Relaxed structures: F-43m GaAs(110) on Pnnm OsAs2(010)

3 cells of GaAs(110) on 4 of OsAs2(010), with [001] along [100]; the film is strained by +1.0% and −4.2% in the plane and +1.5% along its normal. The learned potential PET-MAD placed the film on the substrate, for up to three pairs of terminations. DFT then relaxed up to 6 Å on each side of the interface, with the rest of the substrate held and the rest of the film rigid, and the same atoms of each slab alone.

The interface (100 As, 36 Ga and 32 Os atoms), relaxed in r2SCAN+rVV10:
168
Lattice="0 5.4111 0 -12.1095 0 0 0 0 61.44" pbc="T T F"
As -9.084 4.473 6.875
As -6.056 4.473 6.875
As -3.029 4.473 6.875
As -0.002 4.473 6.875
Os -10.599 2.79 7.891
Os -7.572 2.79 7.891
Os -4.544 2.79 7.891
Os -1.517 2.79 7.891
As -12.108 0.958 8.575
As -9.08 0.958 8.575
As -6.053 0.958 8.575
As -3.026 0.958 8.575
As -10.594 3.623 10.064
As -7.566 3.623 10.064
As -4.539 3.623 10.064
As -1.511 3.623 10.064
Os -9.081 0.006 10.871
Os -6.054 0.006 10.871
Os -3.026 0.006 10.871
Os 0.001 0.006 10.871
As -10.595 1.75 11.707
As -7.567 1.75 11.707
As -4.54 1.75 11.707
As -1.513 1.75 11.707
As -9.082 4.488 13.13
As -6.055 4.488 13.13
As -3.027 4.488 13.13
As 0 4.488 13.13
Os -10.596 2.706 13.959
Os -7.569 2.706 13.959
Os -4.541 2.706 13.959
Os -1.514 2.706 13.959
As -9.082 0.923 14.788
As -6.055 0.923 14.788
As -3.027 0.923 14.788
As 0 0.923 14.788
As -10.596 3.629 16.228
As -7.569 3.629 16.228
As -4.541 3.629 16.228
As -1.514 3.629 16.228
Os -9.082 0 17.057
Os -6.055 0 17.057
Os -3.027 0 17.057
Os 0 0 17.057
As -10.596 1.782 17.886
As -7.569 1.782 17.886
As -4.541 1.782 17.886
As -1.514 1.782 17.886
As -9.082 4.488 19.327
As -6.055 4.488 19.327
As -3.027 4.488 19.327
As 0 4.488 19.327
Os -10.596 2.706 20.156
Os -7.569 2.706 20.156
Os -4.541 2.706 20.156
Os -1.514 2.706 20.156
As -9.082 0.923 20.984
As -6.055 0.923 20.984
As -3.027 0.923 20.984
As 0 0.923 20.984
As -10.596 3.629 22.425
As -7.569 3.629 22.425
As -4.541 3.629 22.425
As -1.514 3.629 22.425
Os -9.082 0 23.254
Os -6.055 0 23.254
Os -3.027 0 23.254
Os 0 0 23.254
As -10.596 1.782 24.083
As -7.569 1.782 24.083
As -4.541 1.782 24.083
As -1.514 1.782 24.083
As -3.026 4.449 25.494
As -12.103 4.487 25.522
As -9.081 4.505 25.545
As -6.061 4.491 25.526
Os -4.558 2.698 26.333
Os -1.496 2.694 26.331
Os -10.586 2.721 26.366
Os -7.573 2.724 26.369
As -3.027 0.902 27.114
As -12.091 0.918 27.186
As -9.08 0.939 27.231
As -6.069 0.924 27.195
As -4.531 3.622 28.576
As -1.516 3.606 28.577
As -10.618 3.678 28.642
As -7.543 3.683 28.649
Os -3.015 0.007 29.273
Os -0.095 0.046 29.431
Os -9.084 0.078 29.526
Os -5.953 0.062 29.454
As -10.69 1.798 30.237
As -7.486 1.802 30.245
As -4.412 1.802 30.224
As -1.608 1.789 30.243
As -0.87 4.603 31.84
As -9.115 4.618 31.945
As -5.285 4.617 31.863
Ga -3.102 3.367 32.029
Ga -11.03 3.177 32.252
Ga -7.208 3.176 32.27
Ga -5.096 0.512 33.938
Ga -1.035 0.508 33.919
Ga -9.118 0.454 34.036
As -3.065 1.894 33.988
As -11.117 1.808 34.184
As -7.122 1.809 34.198
As -5.054 4.589 36.023
As -1.07 4.594 36.016
Ga -11.162 3.236 36.124
Ga -7.076 3.241 36.13
Ga -3.06 3.192 36.066
As -9.12 4.543 36.081
Ga -9.118 0.495 38.101
Ga -5.082 0.495 38.101
Ga -1.045 0.495 38.101
As -11.136 1.851 38.1
As -7.1 1.851 38.1
As -3.063 1.851 38.1
Ga -11.136 3.2 40.129
Ga -7.1 3.2 40.129
Ga -3.063 3.2 40.129
As -9.118 4.557 40.129
As -5.081 4.557 40.129
As -1.045 4.557 40.129
Ga -9.118 0.495 42.157
Ga -5.082 0.495 42.157
Ga -1.045 0.495 42.157
As -11.136 1.851 42.157
As -7.1 1.851 42.157
As -3.063 1.851 42.157
Ga -11.136 3.2 44.185
Ga -7.1 3.2 44.185
Ga -3.063 3.2 44.185
As -9.118 4.557 44.185
As -5.081 4.557 44.185
As -1.045 4.557 44.185
Ga -9.118 0.495 46.213
Ga -5.082 0.495 46.213
Ga -1.045 0.495 46.213
As -11.136 1.851 46.213
As -7.1 1.851 46.213
As -3.063 1.851 46.213
Ga -11.136 3.2 48.241
Ga -7.1 3.2 48.241
Ga -3.063 3.2 48.241
As -9.118 4.557 48.241
As -5.081 4.557 48.241
As -1.045 4.557 48.241
Ga -9.119 0.51 50.248
Ga -5.083 0.51 50.248
Ga -1.046 0.51 50.248
As -11.138 1.876 50.286
As -7.101 1.876 50.286
As -3.065 1.876 50.286
As -9.121 4.557 52.271
As -5.085 4.557 52.271
As -1.048 4.557 52.271
Ga -11.139 3.187 52.384
Ga -7.102 3.187 52.384
Ga -3.066 3.187 52.384
Ga -9.125 0.903 53.92
Ga -5.089 0.903 53.92
Ga -1.052 0.903 53.92
As -11.144 2.07 54.585
As -7.107 2.07 54.585
As -3.071 2.07 54.585

The strained slab of F-43m GaAs(110) alone (36 As and 36 Ga atoms), relaxed in r2SCAN+rVV10:
72
Lattice="0 5.4111 0 -12.1095 0 0 0 0 35.84" pbc="T T F"
As -9.105 4.738 6.502
As -5.069 4.738 6.502
As -1.032 4.737 6.502
Ga -11.123 3.576 7.177
Ga -7.087 3.577 7.177
Ga -3.051 3.577 7.177
Ga -9.104 0.444 8.703
Ga -5.067 0.444 8.704
Ga -1.031 0.444 8.703
As -11.122 1.819 8.822
As -7.086 1.819 8.822
As -3.049 1.819 8.822
Ga -11.123 3.185 10.849
Ga -7.086 3.185 10.849
Ga -3.05 3.185 10.849
As -9.104 4.551 10.798
As -5.068 4.551 10.798
As -1.031 4.551 10.798
Ga -9.104 0.463 12.852
Ga -5.068 0.463 12.852
Ga -1.031 0.463 12.852
As -11.122 1.82 12.852
As -7.086 1.82 12.852
As -3.049 1.82 12.852
Ga -11.123 3.169 14.88
Ga -7.086 3.169 14.88
Ga -3.05 3.169 14.88
As -9.104 4.525 14.88
As -5.068 4.525 14.88
As -1.031 4.525 14.88
Ga -9.104 0.463 16.909
Ga -5.068 0.463 16.909
Ga -1.031 0.463 16.909
As -11.122 1.82 16.908
As -7.086 1.82 16.908
As -3.049 1.82 16.908
Ga -11.123 3.169 18.936
Ga -7.086 3.169 18.936
Ga -3.05 3.169 18.936
As -9.104 4.525 18.936
As -5.068 4.525 18.936
As -1.031 4.525 18.936
Ga -9.104 0.463 20.965
Ga -5.068 0.463 20.965
Ga -1.031 0.463 20.965
As -11.122 1.82 20.964
As -7.086 1.82 20.964
As -3.049 1.82 20.964
Ga -11.123 3.169 22.993
Ga -7.086 3.169 22.993
Ga -3.05 3.169 22.993
As -9.104 4.525 22.992
As -5.068 4.525 22.992
As -1.031 4.525 22.992
Ga -9.105 0.478 24.999
Ga -5.069 0.478 24.999
Ga -1.032 0.478 24.999
As -11.124 1.845 25.038
As -7.088 1.845 25.038
As -3.051 1.845 25.038
As -9.107 4.525 27.023
As -5.071 4.525 27.023
As -1.034 4.525 27.023
Ga -11.125 3.155 27.135
Ga -7.089 3.155 27.135
Ga -3.052 3.155 27.135
Ga -9.112 0.872 28.672
Ga -5.075 0.872 28.672
Ga -1.039 0.872 28.672
As -11.13 2.038 29.337
As -7.094 2.038 29.337
As -3.057 2.038 29.337
